Relaxed surfaces of Rh2As (Pnma)

Miller indices refer to the conventional cell with roughly a = 5.9 Å, b = 3.9 Å, c = 7.4 Å. A slab's termination, or an adsorbate's site, needn't be the most stable one. Unless it was free, the lattice is the bulk crystal's, which may come from another functional.

A (210) slab (16 As and 32 Rh atoms), relaxed in RPBE:
48
Lattice="7.4772 0 0 0 9.9965 0 0 0 22.6281" pbc="T T F"
As 0.924 3.552 7.166
As 2.814 8.551 7.166
Rh 1.391 0.962 7.496
Rh 2.347 5.96 7.496
Rh 3.276 3.111 7.643
Rh 0.462 8.11 7.643
Rh 4.217 0.494 7.852
Rh 6.999 5.492 7.852
As 6.602 0.146 8.152
Rh 6.28 2.676 8.226
As 4.614 5.145 8.152
Rh 4.936 7.675 8.226
As 2.882 1.691 9.563
Rh 1.34 4.033 9.631
As 0.856 6.689 9.563
Rh 2.399 9.031 9.631
Rh 0.532 1.282 10.069
Rh 3.206 6.28 10.069
Rh 4.334 3.723 10.176
Rh 6.882 8.721 10.176
Rh 4.977 0.918 10.629
As 6.67 3.361 10.626
Rh 6.238 5.916 10.629
As 4.546 8.359 10.626
Rh 2.5 2.288 11.999
As 2.931 4.844 12.002
Rh 1.239 7.287 11.999
As 0.808 9.842 12.002
Rh 0.596 4.482 12.452
Rh 3.143 9.48 12.452
Rh 6.945 1.924 12.559
Rh 4.271 6.923 12.559
Rh 5.078 4.171 12.998
Rh 6.137 9.169 12.998
As 4.595 1.515 13.065
As 6.621 6.514 13.065
Rh 1.197 0.53 14.402
Rh 2.542 5.528 14.402
As 0.875 3.06 14.476
As 2.863 8.058 14.476
Rh 3.26 2.713 14.776
Rh 0.479 7.711 14.776
Rh 4.201 0.095 14.985
Rh 7.015 5.093 14.985
Rh 6.086 2.244 15.132
Rh 5.13 7.243 15.132
As 4.663 4.652 15.462
As 6.553 9.65 15.462

A (210) slab with H added as an adsorbate (16 As, 1 H and 32 Rh atoms), relaxed in RPBE with the first 24 atoms held:
49
Lattice="7.4772 0 0 0 9.9965 0 0 0 22.6281" pbc="T T F"
As 0.924 3.552 5.916
As 2.814 8.551 5.916
Rh 1.391 0.962 6.246
Rh 2.347 5.96 6.246
Rh 3.276 3.111 6.393
Rh 0.462 8.11 6.393
Rh 4.217 0.494 6.602
Rh 6.999 5.492 6.602
As 6.602 0.146 6.902
As 4.614 5.145 6.902
Rh 6.28 2.676 6.976
Rh 4.936 7.675 6.976
As 2.882 1.691 8.313
As 0.856 6.689 8.313
Rh 1.34 4.033 8.381
Rh 2.399 9.031 8.381
Rh 0.532 1.282 8.819
Rh 3.206 6.28 8.819
Rh 4.334 3.723 8.926
Rh 6.882 8.721 8.926
Rh 4.977 0.918 9.379
As 6.67 3.361 9.376
Rh 6.238 5.916 9.379
As 4.546 8.359 9.376
Rh 2.519 2.29 10.741
As 2.914 4.835 10.747
Rh 1.235 7.283 10.748
As 0.811 9.847 10.767
Rh 0.575 4.486 11.192
Rh 3.144 9.471 11.193
Rh 6.95 1.913 11.31
Rh 4.259 6.905 11.303
As 4.593 1.501 11.849
Rh 5.033 4.124 11.761
As 6.607 6.504 11.812
Rh 6.143 9.166 11.773
Rh 1.164 0.508 13.223
As 0.813 3.055 13.212
Rh 2.537 5.465 13.159
As 2.856 7.998 13.202
Rh 0.486 7.658 13.525
Rh 3.181 2.671 13.578
Rh 6.985 5.083 13.734
Rh 4.163 0.038 13.759
Rh 6.036 2.234 13.875
Rh 5.131 7.244 13.873
As 4.648 4.602 14.224
As 6.527 9.585 14.238
H 2.776 1.092 14.344

A (210) slab with H added as an adsorbate (16 As, 1 H and 32 Rh atoms), relaxed in RPBE with the first 24 atoms held:
49
Lattice="7.4772 0 0 0 9.9965 0 0 0 22.6281" pbc="T T F"
As 0.924 3.552 5.916
As 2.814 8.551 5.916
Rh 1.391 0.962 6.246
Rh 2.347 5.96 6.246
Rh 3.276 3.111 6.393
Rh 0.462 8.11 6.393
Rh 4.217 0.494 6.602
Rh 6.999 5.492 6.602
As 6.602 0.146 6.902
As 4.614 5.145 6.902
Rh 6.28 2.676 6.976
Rh 4.936 7.675 6.976
As 2.882 1.691 8.313
As 0.856 6.689 8.313
Rh 1.34 4.033 8.381
Rh 2.399 9.031 8.381
Rh 0.532 1.282 8.819
Rh 3.206 6.28 8.819
Rh 4.334 3.723 8.926
Rh 6.882 8.721 8.926
Rh 4.977 0.918 9.379
As 6.67 3.361 9.376
Rh 6.238 5.916 9.379
As 4.546 8.359 9.376
Rh 2.492 2.299 10.75
Rh 1.247 7.301 10.749
As 2.931 4.853 10.761
As 0.827 9.844 10.755
Rh 0.587 4.497 11.206
Rh 3.165 9.491 11.2
Rh 6.968 1.919 11.313
Rh 4.281 6.92 11.317
Rh 5.087 4.156 11.746
Rh 6.139 9.176 11.725
As 4.602 1.523 11.806
As 6.634 6.538 11.829
Rh 1.201 0.494 13.169
As 0.843 3.06 13.224
Rh 2.588 5.483 13.17
As 2.929 8.04 13.23
Rh 3.202 2.651 13.522
Rh 0.575 7.661 13.551
Rh 4.209 0.113 13.733
Rh 6.996 5.107 13.751
Rh 6.038 2.306 13.87
Rh 5.235 7.381 13.959
As 4.666 4.552 14.209
As 6.558 9.58 14.186
H 5.393 7.166 15.519

A (210) slab with CH3 added as an adsorbate (16 As, 1 C, 3 H and 32 Rh atoms), relaxed in RPBE with the first 24 atoms held:
52
Lattice="7.4772 0 0 0 9.9965 0 0 0 22.6281" pbc="T T F"
As 0.924 3.552 5.916
As 2.814 8.551 5.916
Rh 1.391 0.962 6.246
Rh 2.347 5.96 6.246
Rh 3.276 3.111 6.393
Rh 0.462 8.11 6.393
Rh 4.217 0.494 6.602
Rh 6.999 5.492 6.602
As 6.602 0.146 6.902
As 4.614 5.145 6.902
Rh 6.28 2.676 6.976
Rh 4.936 7.675 6.976
As 2.882 1.691 8.313
As 0.856 6.689 8.313
Rh 1.34 4.033 8.381
Rh 2.399 9.031 8.381
Rh 0.532 1.282 8.819
Rh 3.206 6.28 8.819
Rh 4.334 3.723 8.926
Rh 6.882 8.721 8.926
Rh 4.977 0.918 9.379
As 6.67 3.361 9.376
Rh 6.238 5.916 9.379
As 4.546 8.359 9.376
As 2.923 4.834 10.744
As 0.82 9.82 10.729
Rh 2.518 2.285 10.802
Rh 1.247 7.283 10.753
Rh 0.591 4.471 11.199
Rh 3.174 9.473 11.223
Rh 6.927 1.909 11.283
Rh 4.273 6.895 11.307
Rh 5.03 4.101 11.76
As 6.626 6.5 11.814
Rh 6.108 9.174 11.757
As 4.592 1.518 11.871
Rh 1.169 0.539 13.061
As 0.929 3.077 13.228
Rh 2.572 5.463 13.165
As 2.894 8.02 13.22
Rh 0.522 7.685 13.514
Rh 7.037 5.088 13.733
Rh 4.219 0.07 13.816
Rh 3.306 2.654 13.751
Rh 6.174 2.213 13.871
Rh 5.168 7.261 13.876
As 4.703 4.663 14.196
As 6.601 9.614 14.193
C 3.177 1.507 15.548
H 3.547 0.431 15.655
H 2.124 1.45 15.844
H 3.765 2.062 16.288

A (210) slab with CH3 added as an adsorbate (16 As, 1 C, 3 H and 32 Rh atoms), relaxed in RPBE with the first 24 atoms held:
52
Lattice="7.4772 0 0 0 9.9965 0 0 0 22.6281" pbc="T T F"
As 0.924 3.552 5.916
As 2.814 8.551 5.916
Rh 1.391 0.962 6.246
Rh 2.347 5.96 6.246
Rh 3.276 3.111 6.393
Rh 0.462 8.11 6.393
Rh 4.217 0.494 6.602
Rh 6.999 5.492 6.602
As 6.602 0.146 6.902
As 4.614 5.145 6.902
Rh 6.28 2.676 6.976
Rh 4.936 7.675 6.976
As 2.882 1.691 8.313
As 0.856 6.689 8.313
Rh 1.34 4.033 8.381
Rh 2.399 9.031 8.381
Rh 0.532 1.282 8.819
Rh 3.206 6.28 8.819
Rh 4.334 3.723 8.926
Rh 6.882 8.721 8.926
Rh 4.977 0.918 9.379
As 6.67 3.361 9.376
Rh 6.238 5.916 9.379
As 4.546 8.359 9.376
Rh 1.243 7.295 10.742
As 0.822 9.834 10.739
Rh 2.521 2.267 10.777
As 2.944 4.837 10.753
Rh 0.609 4.474 11.192
Rh 3.172 9.471 11.232
Rh 6.924 1.919 11.3
Rh 4.273 6.917 11.307
Rh 5.095 4.186 11.75
Rh 6.125 9.183 11.748
As 6.625 6.497 11.81
As 4.599 1.464 11.873
Rh 1.208 0.535 13.103
As 0.929 3.066 13.207
Rh 2.554 5.524 13.157
As 2.874 8.053 13.245
Rh 3.325 2.763 13.531
Rh 0.488 7.706 13.5
Rh 7.048 5.082 13.73
Rh 4.197 0.075 13.893
Rh 6.165 2.217 13.881
Rh 5.14 7.227 13.879
As 4.697 4.699 14.227
As 6.582 9.644 14.17
C 3.631 0.551 15.886
H 2.852 1.322 15.947
H 3.236 9.599 16.276
H 4.506 0.865 16.466
